Relaxed structures: amorphous SiO2/HfO2 with an oxide layer of 75% Ba and 25% P

Each slab has the added oxide between SiO2 below and HfO2 above. Learned potentials melted, quenched and relaxed it. DFT then relaxed only its middle, for up to 12 steps.

A slab (Ba6Hf24O107P2Si24), relaxed in r2SCAN:
163
Lattice="10.5 0 0 0 10.5 0 0 0 30" pbc="T T F"
O 7.487 4.775 5.254
O 4.785 4.361 5.363
O 6.222 2.207 5.526
O 2.153 3.563 5.723
O 9.976 4.324 5.687
O 9.567 6.902 5.719
Si 6.265 3.812 5.812
O 1.538 8.068 5.939
O 0.274 1.742 6.013
Si 8.825 5.439 6.017
O 9.984 9.557 6.108
O 6.051 10.086 6.086
O 8.296 1.01 6.18
Si 3.409 4.463 6.246
Si 0.625 3.317 6.257
O 2.889 5.972 6.268
O 4.306 8.141 6.343
Si 6.728 1.001 6.51
Si 10.488 8.053 6.457
Si 9.77 0.587 6.601
Si 2.859 7.511 6.708
Si 5.507 8.925 7.089
O 6.395 3.799 7.433
O 8.242 5.737 7.503
O 6.797 7.999 7.527
O 0.604 3.731 7.812
O 3.838 4.085 7.78
O 6.477 1.127 8.138
O 0.049 7.833 8.109
O 9.853 0.628 8.208
Si 7.15 6.618 8.32
O 2.609 7.785 8.291
Si 5.287 4.387 8.442
O 4.895 9.647 8.408
O 5.663 5.964 8.508
Si 1.28 8.307 9.026
Si 5.735 0.197 9.276
Si 0.848 3.514 9.447
O 1.266 9.882 9.396
Si 0.355 0.716 9.473
O 1.397 1.964 9.465
O 7.856 6.798 9.762
O 5.45 3.747 9.906
O 6.846 9.936 10.203
O 4.556 0.638 10.314
O 9.953 3.467 10.299
O 1.788 4.57 10.272
O 1.208 7.529 10.397
O 7.649 2.521 10.709
O 9.891 0.903 10.771
Si 6.477 3.537 11.137
Si 9.206 2.336 11.248
Si 7.504 6.552 11.309
O 7.081 5.016 11.612
O 6.396 7.682 11.686
Si 6.721 9.283 11.68
Si 4.019 10.484 11.726
Si 1.812 7.959 11.819
O 2.958 9.189 11.782
Si 2.08 4.837 11.918
O 3.491 4.047 12.205
O 8.813 6.945 12.244
O 2.338 6.49 12.31
O 5.705 2.797 12.356
O 8.196 9.464 12.389
O 5.45 9.985 12.444
O 3.414 1.292 12.462
O 0.432 8.547 12.527
O 9.169 2.44 12.839
Si 4.149 2.752 12.927
O 0.98 4.235 12.865
Si 9.354 8.389 12.852
Ba 9.331 4.894 14.012
O 4.154 2.624 14.492
O 9.264 8.372 14.479
Ba 7.165 1.642 14.597
Ba 1.186 1.958 14.646
O 0.913 9.585 15.102
O 7.154 4.015 15.222
P 10.026 9.272 15.594
O 9.162 0.017 15.825
O 1.713 3.897 16.155
O 9.603 2.9 16.413
O 9.681 5.364 16.432
Ba 2.379 7.686 16.649
Ba 4.104 3.683 16.825
O 10.059 8.361 16.817
Hf 7.817 4.148 17.017
O 4.387 6.358 16.995
O 7.532 6.415 17.003
O 7.402 2.045 17.312
O 0.892 1.059 17.358
O 3.398 1.016 17.497
Hf 0.424 4.085 17.554
Hf 9.252 1.282 17.761
Hf 9.315 6.764 17.968
Hf 5.9 6.705 18.119
P 2.117 0.626 18.188
O 0.89 6.138 18.199
O 6.134 4.535 18.325
O 2.02 9.582 18.433
O 8.986 4.873 18.78
O 5.388 8.598 18.776
O 8.713 10.314 18.932
O 9.933 2.575 19.117
O 1.944 4.038 19.057
Ba 5.91 0.716 19.168
O 8.168 7.558 19.363
O 1.993 1.165 19.647
O 4.337 2.649 19.969
Hf 1.603 5.996 20.123
O 5.413 6.325 20.069
O 7.151 2.733 20.19
Hf 5.661 4.222 20.335
O 3.009 7.492 20.273
O 0.389 7.669 20.253
Hf 8.84 3.731 20.484
Hf 8.84 9.046 20.469
Hf 1.801 9.201 20.511
Hf 2.535 2.98 20.584
Hf 4.969 8.205 20.651
O 0.234 4.784 21.044
O 3.43 4.812 21.036
O 7.014 9.647 21.035
O 3.712 9.87 21.018
O 7.357 5.016 21.118
O 0.096 10.106 21.074
O 1.907 3.527 22.669
O 5.41 3.524 22.667
O 8.904 3.526 22.666
O 1.911 8.777 22.673
O 5.405 8.776 22.667
O 8.906 8.775 22.669
O 1.907 0.805 22.865
O 5.405 0.804 22.866
O 8.907 0.802 22.863
O 1.908 6.055 22.863
O 5.407 6.053 22.861
O 8.908 6.054 22.864
Hf 3.657 4.941 23.15
Hf 0.156 4.942 23.151
Hf 7.156 4.941 23.15
Hf 0.157 10.192 23.154
Hf 3.656 10.19 23.155
Hf 7.155 10.191 23.151
Hf 1.907 2.278 24.253
Hf 5.406 2.278 24.254
Hf 8.906 2.279 24.251
Hf 1.909 7.526 24.256
Hf 5.407 7.527 24.252
Hf 8.907 7.527 24.255
O 0.154 3.574 24.625
O 3.658 3.573 24.625
O 7.157 3.575 24.628
O 0.156 8.823 24.629
O 3.66 8.822 24.631
O 7.154 8.824 24.626
O 0.156 1.133 24.678
O 3.655 1.131 24.68
O 7.157 1.132 24.676
O 0.158 6.382 24.678
O 3.659 6.38 24.676
O 7.157 6.382 24.675

A slab (Ba6Hf24O107P2Si24), relaxed in r2SCAN:
163
Lattice="10.5 0 0 0 10.5 0 0 0 30" pbc="T T F"
O 8.751 1.072 5.311
O 0.899 1.515 5.427
O 9.747 3.645 5.518
O 7.981 8.925 5.588
O 6.188 0.344 5.788
O 3.649 1.097 5.842
O 9.071 6.394 5.794
Si 9.928 2.061 5.898
Si 7.746 10.481 6.028
O 7.373 4.471 6.167
Si 8.949 4.845 6.3
Si 2.13 1.106 6.426
Si 8.864 7.868 6.469
O 10.311 8.581 6.548
Si 5.07 1.144 6.641
O 5.533 2.681 6.807
O 1.906 10.106 7.002
Si 6.373 3.944 7.317
O 9.815 1.931 7.527
O 8.029 0.079 7.633
O 2.064 2.247 7.559
O 5.334 5.141 7.658
Si 0.784 9.171 7.685
O 9.45 4.824 7.856
O 8.181 7.773 7.954
O 4.922 0.519 8.141
O 1.421 7.861 8.371
Si 9.256 0.728 8.466
O 7.304 3.575 8.611
O 10.433 10.126 8.698
O 3.167 4.187 8.807
Si 4.35 5.271 8.927
Si 2.384 2.801 9.022
O 3.718 6.763 9.006
Si 8.533 4.479 9.17
Si 7.92 7.424 9.508
Si 2.689 7.903 9.504
Si 4.331 0.357 9.602
O 7.917 5.846 9.72
O 3.417 9.432 9.674
O 3.235 1.576 9.819
O 8.503 1.168 9.858
O 1.108 2.949 9.968
O 6.478 7.913 10.125
O 5.289 4.89 10.177
O 5.7 0.692 10.449
O 9.263 3.767 10.389
O 9.094 8.064 10.426
Si 7.262 0.842 10.935
O 2.098 7.481 10.945
Si 0.21 3.73 11.136
O 0.664 5.273 11.309
O 7.713 9.935 11.508
Ba 1.134 0.442 11.567
O 3.19 5.121 11.578
Si 4.789 5.145 11.684
Si 6.101 7.896 11.727
Si 1.934 6.118 11.917
Si 8.729 8.738 11.878
O 5.109 9.095 12.099
O 5.325 6.57 12.196
O 7.289 1.767 12.285
O 0.254 2.812 12.432
O 5.401 4.03 12.645
O 7.541 7.787 12.58
O 9.999 9.186 12.672
O 2.851 10.207 13.165
O 1.872 6.441 13.442
Si 4.37 9.748 13.438
O 5.226 0.69 13.637
Si 6.698 1.346 13.763
Si 5.293 3.925 14.257
O 6.455 2.752 14.622
Ba 1.067 8.459 14.639
O 4.578 8.826 14.709
O 7.626 0.481 14.773
O 3.847 3.576 14.769
Ba 10.458 3.296 15.072
O 6.034 5.117 15.092
Ba 6.801 7.653 15.323
O 0.261 5.715 15.851
Ba 3.58 1.335 16.059
O 9.306 7.74 16.164
Ba 2.952 5.527 16.445
O 8.398 5.444 16.587
O 1.643 10.333 16.564
Hf 6.889 4.051 16.718
P 9.678 6.373 16.706
Hf 7.218 0.691 16.812
O 8.467 2.596 16.844
O 1.672 3.108 16.941
O 2.035 7.929 16.997
O 6.17 9.549 17.174
O 5.937 2.068 17.308
O 5.152 4.436 17.552
P 1.91 9.282 17.655
O 10.15 6.411 18.175
O 3.3 9.702 18.37
O 3.957 6.971 18.506
O 6.81 7.059 18.52
O 7.982 0.712 18.609
Hf 5.312 8.371 18.677
O 0.753 9.3 18.66
O 0.134 1.464 18.824
O 3.551 2.006 18.781
Hf 8.962 2.598 18.929
Hf 1.641 2.912 18.886
O 7.343 4.007 18.955
Hf 5.236 3.099 19.117
O 2.351 4.737 19.344
O 10.333 3.986 19.53
Hf 0.139 5.917 20.072
Hf 6.938 5.888 20.099
O 5.481 9.823 20.056
Hf 3.569 6.056 20.207
Hf 3.578 0.423 20.258
O 5.157 4.682 20.305
Hf 0.334 10.491 20.294
Hf 7.398 0.104 20.445
O 8.825 6.522 20.634
O 9.015 9.581 20.594
O 1.907 1.792 20.697
O 5.447 1.795 20.67
O 8.619 1.842 20.743
O 1.779 6.931 20.711
O 5.398 7.202 20.691
O 2.094 9.768 20.775
O 0.117 0.637 22.362
O 3.619 0.632 22.36
O 7.123 0.631 22.36
O 0.125 5.888 22.367
O 3.617 5.88 22.364
O 7.118 5.882 22.362
O 0.12 3.165 22.553
O 3.62 3.158 22.557
O 7.122 3.158 22.556
O 0.122 8.413 22.556
O 3.62 8.407 22.559
O 7.122 8.408 22.557
Hf 1.868 2.047 22.842
Hf 5.37 2.045 22.844
Hf 8.872 2.045 22.846
Hf 5.37 7.294 22.847
Hf 8.872 7.296 22.846
Hf 1.87 7.295 22.851
Hf 0.121 4.631 23.948
Hf 3.619 4.63 23.948
Hf 7.121 4.629 23.946
Hf 0.121 9.883 23.946
Hf 3.621 9.881 23.944
Hf 7.122 9.88 23.945
O 1.869 0.675 24.315
O 5.37 0.673 24.317
O 8.869 0.674 24.321
O 1.87 5.924 24.327
O 5.369 5.922 24.32
O 8.868 5.923 24.318
O 1.868 3.481 24.372
O 5.371 3.481 24.37
O 8.872 3.482 24.373
O 1.87 8.735 24.375
O 5.371 8.732 24.371
O 8.872 8.732 24.373

A slab (Ba6Hf24O107P2Si24), relaxed in r2SCAN:
163
Lattice="10.5 0 0 0 10.5 0 0 0 31" pbc="T T F"
O 8.5 3.417 5.383
O 6.526 1.433 5.901
Si 7.221 2.867 6.302
O 3.839 0.305 6.471
O 5.876 3.805 6.515
Si 9.366 3.855 6.772
Si 5.399 0.698 6.867
O 9.153 5.465 6.925
O 0.466 3.497 6.992
O 6.089 9.77 7.135
O 1.533 9.385 7.322
Si 2.679 0.043 7.619
O 3.312 3.668 7.615
O 8.234 2.994 7.654
O 7.688 7.738 7.713
Si 4.943 3.433 7.826
O 1.906 1.447 7.85
Si 1.785 3.06 7.917
Si 8.811 6.591 8.045
O 5.182 1.82 8.058
O 10.291 7.312 8.238
Si 6.584 8.789 8.302
Si 1.046 8.331 8.501
O 2.461 7.602 8.944
O 5.242 8.067 8.925
O 5.672 4.279 9.006
O 3.459 9.999 8.964
O 8.081 5.749 9.243
O 1.367 3.552 9.414
O 7.314 9.8 9.351
Si 3.756 8.474 9.496
O 0.505 9.265 9.715
Si 7.038 4.643 9.913
O 7.967 3.369 10.378
Si 1.831 3.53 10.942
Si 7.394 9.997 10.951
O 3.562 8.461 11.127
O 2.079 1.955 11.196
Si 10.459 9.3 11.199
O 7.106 1.062 11.256
O 3.184 4.346 11.342
O 6.452 5.161 11.35
O 8.985 9.857 11.375
Si 7.941 2.359 11.649
O 6.45 9.002 11.687
O 10.439 7.778 11.814
O 0.663 4.205 11.88
O 1.051 10.156 12.045
O 9.417 1.987 12.276
Si 1.99 0.917 12.409
O 4.012 6.464 12.722
Si 3.459 7.969 12.663
Si 3.642 4.895 12.814
O 3.468 0.597 12.935
O 7.198 3.067 12.899
Si 6.553 4.564 12.898
Si 0.419 7.602 13.339
O 4.993 4.237 13.369
O 1.99 7.918 13.365
Si 0.746 4.586 13.457
O 1.225 1.667 13.623
Si 10.15 1.98 13.716
O 4.319 8.847 13.741
O 2.349 4.598 13.811
O 7.447 5.505 13.791
O 0.153 6.066 13.845
Ba 6.858 7.955 13.769
O 10.253 3.55 14.28
O 10.004 8.585 14.262
Si 4.002 10.376 14.308
O 9.5 0.841 14.697
O 5.183 0.541 15.122
Si 9.438 9.751 15.315
O 2.716 10.298 15.324
O 7.918 9.475 15.66
O 5.736 6.54 15.786
Ba 8.694 5.666 16.118
Ba 7.323 1.645 16.283
O 6.289 4.068 16.291
O 10.388 9.668 16.598
P 5.522 5.334 16.712
Ba 3.783 2.373 16.857
O 4.051 4.987 16.919
Hf 1.837 9.613 16.923
O 9.321 3.564 17.36
O 2.769 8.047 17.37
Ba 5.349 8.562 17.537
O 1.33 3.157 17.659
O 6.199 5.857 18.034
O 2.499 0.466 18.167
P 10.441 3.052 18.238
O 5.857 0.858 18.272
O 10.143 6.356 18.395
O 10 1.608 18.648
Ba 2.37 5.879 18.705
O 0.023 3.908 19.623
O 4.508 7.153 19.725
O 4.496 4.417 19.86
O 7.637 7.201 19.859
O 0.714 9.544 19.925
O 7.687 4.531 19.953
Hf 9.228 5.9 19.964
O 4.275 9.646 19.979
Hf 2.51 0.257 20.138
Hf 5.952 5.851 20.128
O 7.79 10.102 20.073
Hf 5.8 0.529 20.169
Hf 9.672 0.428 20.303
O 3.896 1.652 20.493
O 1.089 1.477 20.9
O 6.219 2.152 21.253
O 2.377 7.209 21.342
O 9.199 2.04 21.397
Hf 4.333 3.347 21.44
O 9.653 7.265 21.407
Hf 4.217 8.209 21.442
Hf 0.584 3.253 21.546
Hf 7.68 8.486 21.469
Hf 7.731 3.391 21.574
Hf 0.819 8.356 21.599
O 6.01 7.225 21.775
O 2.414 4.077 21.865
O 5.979 4.583 22.018
O 9.516 4.585 21.982
O 2.509 9.725 21.989
O 6.001 9.752 21.951
O 9.521 9.76 22.02
O 4.232 8.576 23.643
O 7.732 8.579 23.647
O 0.733 3.332 23.65
O 4.231 3.324 23.652
O 7.727 3.328 23.654
O 0.732 8.581 23.651
O 0.733 0.608 23.837
O 4.233 0.603 23.845
O 7.734 0.607 23.84
O 4.231 5.85 23.839
O 0.731 5.859 23.848
O 7.733 5.854 23.842
Hf 2.479 4.739 24.134
Hf 5.982 4.735 24.133
Hf 9.483 4.742 24.135
Hf 2.482 9.99 24.129
Hf 5.984 9.989 24.129
Hf 9.483 9.991 24.13
Hf 0.734 2.075 25.232
Hf 4.233 2.073 25.236
Hf 7.733 2.073 25.235
Hf 0.733 7.328 25.236
Hf 4.233 7.323 25.227
Hf 7.733 7.326 25.23
O 2.478 3.367 25.608
O 5.978 3.368 25.612
O 9.484 3.367 25.605
O 2.485 8.618 25.602
O 5.981 8.618 25.601
O 9.482 8.62 25.603
O 2.481 0.925 25.658
O 5.985 0.926 25.657
O 9.483 0.925 25.658
O 2.484 6.177 25.659
O 5.982 6.177 25.653
O 9.48 6.178 25.664

A slab (Ba6Hf24O107P2Si24), relaxed in r2SCAN:
163
Lattice="10.5 0 0 0 10.5 0 0 0 30" pbc="T T F"
O 8.848 3.365 5.345
O 1.021 2.878 5.365
O 9.662 0.844 5.496
O 3.728 3.622 5.531
O 8.934 8.699 5.493
O 1.872 5.429 5.552
O 8.555 5.945 5.575
O 5.6 1.878 5.833
O 6.349 4.383 5.827
Si 10.038 2.383 5.885
Si 2.183 3.877 5.961
Si 7.954 4.515 6.091
O 3.03 7.819 6.179
Si 8.817 10.15 6.228
Si 5.149 3.364 6.279
Si 9.135 7.288 6.294
O 4.617 9.996 6.348
O 7.244 10.468 6.344
Si 1.817 6.752 6.507
O 0.26 7.228 6.472
Si 5.798 0.552 6.724
Si 4.233 8.568 7.014
O 5.679 7.827 7.209
O 10.024 2.492 7.513
O 2.139 3.711 7.582
O 8.171 4.303 7.707
O 8.223 7.359 7.653
O 9.385 9.998 7.729
O 4.959 3.397 7.907
O 2.187 6.271 8.019
O 5.723 0.973 8.306
Si 6.803 7.678 8.378
Si 9.48 3.697 8.455
O 3.749 8.803 8.528
O 1.15 9.013 8.526
O 0.044 4.913 8.558
Si 1.66 4.864 8.614
Si 10.202 9.527 9.01
Si 5.381 2.363 9.121
O 6.314 6.445 9.326
O 6.922 8.986 9.302
Si 2.467 8.802 9.452
O 10.403 0.369 9.906
O 9.365 3.151 9.941
O 9.38 8.545 10.032
O 6.561 2.94 10.087
O 2.232 4.627 10.088
O 4.145 2.154 10.159
O 2.247 7.528 10.433
O 2.798 9.98 10.498
Si 7.845 8.945 10.665
O 1.689 1.904 10.909
Si 6.151 6.533 10.947
Si 0.455 0.912 11.294
O 4.689 7.134 11.335
O 7.401 7.49 11.402
Si 3.22 2.074 11.461
Si 9.598 3.313 11.511
Si 6.636 3.532 11.641
O 6.116 5.073 11.588
O 7.764 10.184 11.582
Si 1.969 4.557 11.674
Si 3.161 7.253 11.766
O 0.346 4.333 11.939
O 9.937 1.865 12.126
O 8.224 3.827 12.135
Si 2.607 9.996 12.119
O 3.017 3.482 12.295
O 1.016 10.259 12.294
O 2.335 5.979 12.369
O 3.498 0.816 12.487
O 5.883 2.691 12.731
O 3.045 8.566 12.737
Ba 9.89 7.048 12.818
Ba 6.601 0.254 13.88
O 8.378 8.716 14.043
O 6.047 7.424 14.297
O 0.339 8.831 14.53
O 9.319 0.402 14.828
O 8.917 5.975 14.918
P 9.484 9.415 14.919
Ba 5.031 3.936 15.046
O 3.476 6.194 15.032
Ba 9.484 3.056 15.306
O 3.541 9.648 15.469
O 4.729 1.361 15.6
Hf 7.625 7.322 15.577
Hf 4.606 7.618 15.657
O 2.199 1.393 15.759
O 7.229 2.414 15.939
P 3.499 0.614 16.001
O 9.133 8.807 16.318
O 6.285 8.919 16.411
O 6.108 6.092 16.504
Ba 1.674 5.606 16.805
Ba 1.363 9.046 17.031
O 0.404 3.507 17.476
O 3.518 7.465 17.493
O 3.361 0.467 17.61
O 3.148 3.747 17.664
O 8.392 0.471 17.849
O 0.543 0.63 17.826
O 8.363 4.032 17.785
Hf 7.228 2.204 17.882
O 7.913 7.337 17.951
Hf 1.749 2.166 18.091
Hf 7.056 9.432 18.139
Hf 6.94 5.466 18.255
O 5.84 3.623 18.4
O 5.942 0.747 18.523
O 0.07 5.871 18.926
O 0.063 8.995 19.229
Hf 9.764 3.965 19.285
O 5.418 8.916 19.254
Hf 4.275 0.185 19.44
Hf 9.759 0.439 19.355
Hf 4.129 4.089 19.352
O 5.366 5.88 19.379
Hf 4.022 7.418 19.392
Hf 9.411 7.415 19.433
O 0.468 2.288 19.712
O 3.258 2.121 19.763
O 8.349 2.245 19.759
O 2.901 5.674 19.846
O 8.204 5.594 19.909
O 2.955 9.179 19.866
O 8.162 9.21 19.887
O 4.173 0.429 21.523
O 9.42 0.426 21.503
O 4.171 3.928 21.522
O 9.421 3.921 21.507
O 4.174 7.423 21.521
O 9.421 7.427 21.505
O 1.645 0.425 21.71
O 6.892 0.422 21.707
O 1.647 3.921 21.713
O 6.892 3.924 21.7
O 1.648 7.426 21.712
O 6.893 7.422 21.697
Hf 2.763 2.173 22.008
Hf 8.01 2.174 21.985
Hf 2.764 5.675 22.005
Hf 8.011 5.673 21.985
Hf 2.762 9.176 22.005
Hf 8.009 9.173 21.984
Hf 0.169 0.423 23.093
Hf 5.428 0.421 23.104
Hf 0.173 3.92 23.095
Hf 5.428 3.923 23.102
Hf 0.172 7.424 23.093
Hf 5.43 7.42 23.1
O 1.32 2.17 23.529
O 4.134 2.177 23.482
O 6.576 2.174 23.518
O 9.378 2.172 23.46
O 1.319 5.673 23.522
O 4.133 5.674 23.481
O 6.577 5.673 23.516
O 9.379 5.674 23.459
O 1.318 9.173 23.526
O 4.133 9.176 23.477
O 6.576 9.167 23.518
O 9.377 9.179 23.459

A slab (Ba6Hf24O107P2Si24), relaxed in r2SCAN:
163
Lattice="10.5 0 0 0 10.5 0 0 0 30" pbc="T T F"
O 0.058 4.29 5.199
O 0.013 8.662 5.191
O 9.067 2.102 5.308
O 8.322 10.027 5.27
O 1.52 6.485 5.442
O 8.272 7.332 5.465
O 2.578 8.879 5.531
O 6.614 1.457 5.589
O 2.605 4.09 5.564
O 8.034 4.657 5.661
Si 9.034 8.709 5.841
Si 8.101 0.973 5.944
Si 9.26 3.594 5.868
Si 1.323 4.971 5.939
Si 1.286 8.006 5.92
O 4.25 2.17 6.048
O 4.821 10.1 5.954
O 4.728 7.453 6.085
Si 5.319 1.043 6.444
O 4.949 4.838 6.387
Si 3.943 8.838 6.381
Si 3.852 3.66 6.477
Si 8.076 6.075 6.468
Si 5.199 6.271 7.091
O 6.773 6.34 7.352
O 9.481 3.463 7.485
O 9.29 6.03 7.55
O 1.049 8.034 7.532
O 9.126 8.83 7.465
O 8.233 0.871 7.567
O 1.112 4.947 7.567
O 5.707 0.946 8.035
O 3.523 3.583 8.037
O 3.565 8.89 7.96
Si 10.117 4.784 8.189
O 4.507 6.543 8.539
Si 10.39 8.672 8.468
Si 7.152 0.854 8.786
O 1.491 1.993 8.813
O 0.202 10.21 8.884
Si 2.787 2.89 9.275
Si 3.831 7.949 9.262
Si 0.659 0.966 9.724
O 7.382 2.205 9.678
O 9.814 4.722 9.732
O 10.389 7.778 9.82
O 2.367 7.697 9.892
O 7.246 10.148 9.869
O 3.702 1.861 10.172
O 4.963 8.412 10.243
O 9.937 1.84 10.286
O 2.356 4.046 10.321
Ba 6.654 6.727 10.34
Si 8.497 2.283 10.85
O 1.588 0.522 11.007
Si 1.211 7.402 11.026
O 0.868 5.811 11.301
Si 9.876 4.893 11.368
Si 2.966 1.296 11.512
O 8.485 3.741 11.539
Si 7.442 10.117 11.5
O 8.227 8.71 11.717
O 8.233 1.014 11.893
Si 1.901 4.076 11.892
O 8.947 6.165 11.977
O 0.315 3.803 12.227
O 0.291 8.189 12.227
O 4.95 6.112 12.341
O 2.63 7.311 12.278
O 2.407 2.537 12.422
O 3.774 0.325 12.466
Si 9.266 7.713 12.559
O 6.234 10.113 12.55
O 2.843 4.912 12.939
P 3.575 6.331 12.947
O 5.546 2.247 13.109
Si 5.188 0.699 13.278
Ba 0.088 1.02 13.521
Ba 6.858 4.316 13.738
O 8.86 7.755 14.087
O 3.701 6.65 14.442
O 9.406 3.14 14.67
O 5.082 0.3 14.822
Ba 3.625 2.632 15.431
Ba 6.954 9.253 15.398
O 1.272 1.374 15.644
O 9.386 10.217 15.888
P 9.5 3.829 16.013
O 5.55 4.652 15.951
O 8.347 4.886 16.05
Ba 10.148 7.244 16.23
O 0.283 4.592 16.348
Hf 4.172 6.251 16.389
O 6.115 7.11 16.499
O 2.895 4.784 16.877
Hf 10.436 0.914 16.969
O 9.265 2.763 17.137
O 2.9 7.591 17.244
Hf 6.826 5.444 17.403
O 4.268 2.038 17.968
O 1.013 10.049 18.118
O 1.369 2.466 18.199
Hf 1.587 4.501 18.319
O 5.002 5.669 18.334
O 8.409 6.507 18.336
O 7.012 3.469 18.537
O 0.862 6.457 18.542
Hf 2.668 1.105 18.827
Hf 1.972 8.268 18.803
O 9.25 0.969 18.889
O 3.572 9.749 18.882
O 10.216 4.339 19.279
Hf 8.778 2.999 19.377
Hf 5.339 2.628 19.538
O 10.465 8.319 19.842
Hf 9.628 6.276 19.879
O 5.482 7.887 19.907
O 2.665 4.787 20.113
Hf 4.441 6.094 20.139
Hf 10.157 10.233 20.11
O 6.369 0.965 20.164
Hf 5.12 9.738 20.159
O 1.396 0.498 20.43
O 3.633 1.771 20.436
O 2.785 7.516 20.538
O 5.36 4.314 20.587
O 8.185 4.759 20.609
O 8.864 2.114 21.308
O 0.958 2.728 21.695
O 0.639 5.978 21.711
O 3.873 10.034 21.665
O 8.919 7.029 21.804
O 5.502 6.243 21.92
O 9.091 9.859 21.86
O 6.407 9.617 22.002
Hf 2.296 1.066 22.201
Hf 2.01 4.412 22.166
Hf 6.994 4.724 22.187
Hf 7.436 0.963 22.269
O 6.299 2.802 22.342
Hf 1.902 7.673 22.423
O 1.444 9.642 22.538
O 3.323 2.962 22.693
Hf 7.574 8.146 22.949
Hf 9.993 2.647 23.112
O 8.627 4.143 23.233
O 2.938 5.868 23.172
Hf 9.782 5.955 23.329
Hf 4.782 9.782 23.404
O 7.504 6.218 23.635
O 3.485 8.196 23.631
Hf 10.166 9.926 23.57
O 0.814 1.198 23.722
Hf 4.792 6.455 23.735
O 8.816 1.104 23.777
Hf 4.909 2.553 23.775
O 0.59 4.336 23.755
O 0.365 7.615 23.815
O 3.587 0.845 23.934
O 6.1 0.863 23.895
O 5.239 4.503 24.25
O 5.87 8.168 24.168
O 8.633 8.904 24.342

A slab (Ba6Hf24O107P2Si24), relaxed in r2SCAN:
163
Lattice="10.5 0 0 0 10.5 0 0 0 30" pbc="T T F"
O 4.976 3.59 5.322
O 7.311 4.863 5.373
O 5.118 6.359 5.382
O 6.064 8.851 5.434
O 5.819 0.955 5.523
O 8.697 2.614 5.628
O 8.28 0.032 5.654
O 0.345 1.408 5.7
O 3.318 1.573 5.8
Si 5.746 4.946 5.838
O 3.46 8.271 6.037
Si 4.845 2.131 6.074
O 9.864 5.05 6.131
Si 5.002 7.804 6.112
Si 6.719 10.214 6.059
Si 9.296 1.217 6.204
Si 8.514 4.124 6.186
Si 1.825 1.175 6.378
O 1.703 10.051 6.384
O 1.164 7.209 6.589
Si 2.095 8.552 6.864
Si 0.31 5.913 7.163
O 5.679 4.941 7.471
O 5.481 2.404 7.584
O 1.847 2.175 7.666
O 7.958 3.794 7.682
O 5.318 7.782 7.712
O 6.62 9.999 7.696
O 9.252 0.925 7.833
O 1.253 4.799 7.895
Si 6.4 3.652 8.155
O 9.771 6.56 8.188
O 2.117 8.838 8.462
Si 1.799 3.466 8.645
Si 5.643 9.071 8.645
O 8.858 8.914 8.863
O 4.357 10.012 8.963
Si 9.019 0.054 9.181
Si 9.465 7.505 9.435
O 3.104 3.928 9.508
Si 2.869 9.74 9.572
O 6.462 3.787 9.714
O 2.399 0.747 9.826
O 0.77 2.83 9.805
O 10.374 0.242 10.034
O 7.835 0.743 10.098
O 6.243 8.641 10.074
O 8.344 6.699 10.282
O 0.296 7.575 10.354
Si 1.017 1.315 10.478
O 2.686 6.262 10.678
O 2.485 8.896 10.902
Si 3.146 4.704 10.973
Si 1.723 7.494 11.119
Si 6.164 3.909 11.265
O 4.733 4.633 11.49
Si 7.363 1.094 11.637
O 6.228 2.347 11.744
Si 6.02 8.757 11.697
Si 7.958 6.395 11.806
O 7.304 4.894 11.928
O 1.151 1.406 12.043
O 2.317 4.098 12.166
O 6.583 10.242 12.171
O 4.6 8.516 12.275
O 7.016 7.581 12.359
O 8.458 1.454 12.718
O 9.319 6.345 12.693
O 1.351 7.273 12.712
Ba 10.264 3.359 12.757
Ba 3.254 1.886 13.395
Si 0.09 6.787 13.607
Ba 4.377 6.88 14.097
O 0.355 5.484 14.493
O 10.089 8.057 14.527
O 1.401 2.87 14.71
Ba 7.202 0.363 14.892
O 5.778 2.552 15.128
O 6.177 5.082 15.088
O 5.337 8.993 15.249
O 3.863 4.104 15.51
P 5.404 3.912 15.7
Hf 1.743 4.5 15.662
P 10.467 8.73 15.92
O 2.455 6.446 15.973
O 1.426 9.172 16.003
O 9.459 9.837 16.121
Ba 8.315 5.949 16.813
Si 5.333 8.927 16.837
O 10.388 7.601 16.984
O 5.743 3.973 17.238
O 0.504 4.248 17.155
O 6.451 7.832 17.379
O 5.524 10.477 17.396
Hf 2.085 7.598 17.512
O 4.054 8.217 17.647
Ba 0.233 0.703 18.226
O 1.965 2.512 18.918
O 1.979 6.042 18.91
O 1.654 9.147 18.856
O 7.117 2.223 19.023
Hf 0.703 4.229 19.115
O 7.085 5.871 19.076
Hf 5.967 4.041 19.238
Hf 5.642 0.717 19.283
Hf 5.628 7.395 19.267
O 9.661 5.402 19.479
O 6.462 9.325 19.49
O 9.859 2.83 19.712
O 4.613 5.504 19.691
O 4.657 2.646 19.792
O 3.852 0.304 20.099
O 9.055 0.332 20.194
O 3.935 7.867 20.362
O 9.118 7.817 20.504
Hf 2.834 2.154 20.577
Hf 2.479 9.322 20.585
Hf 8.318 2.157 20.676
Hf 8.336 6.04 20.729
Hf 2.906 6.091 20.704
Hf 7.956 9.327 20.803
O 7.183 4.055 21.005
O 1.923 4.161 20.981
O 1.518 0.621 21.085
O 6.683 0.704 21.137
O 6.647 7.434 21.111
O 1.553 7.551 21.172
O 4.911 2.346 22.694
O 10.162 2.342 22.693
O 4.913 5.839 22.689
O 10.161 5.844 22.689
O 4.911 9.356 22.686
O 10.159 9.354 22.685
O 2.186 2.345 22.892
O 7.437 2.341 22.883
O 2.183 5.841 22.886
O 7.435 5.837 22.889
O 2.184 9.346 22.882
O 7.433 9.341 22.886
Hf 1.068 0.594 23.177
Hf 6.318 0.592 23.174
Hf 1.07 4.091 23.18
Hf 6.318 4.088 23.18
Hf 1.071 7.594 23.173
Hf 6.324 7.59 23.176
Hf 3.655 2.343 24.28
Hf 8.901 2.339 24.275
Hf 3.656 5.841 24.271
Hf 8.906 5.838 24.274
Hf 3.655 9.346 24.27
Hf 8.906 9.343 24.271
O 4.944 0.594 24.648
O 10.193 0.591 24.65
O 10.194 4.093 24.648
O 4.948 7.595 24.641
O 10.198 7.595 24.642
O 2.502 0.591 24.704
O 7.751 0.592 24.7
O 2.505 4.095 24.706
O 4.946 4.093 24.652
O 7.754 4.087 24.704
O 2.509 7.594 24.694
O 7.759 7.589 24.701
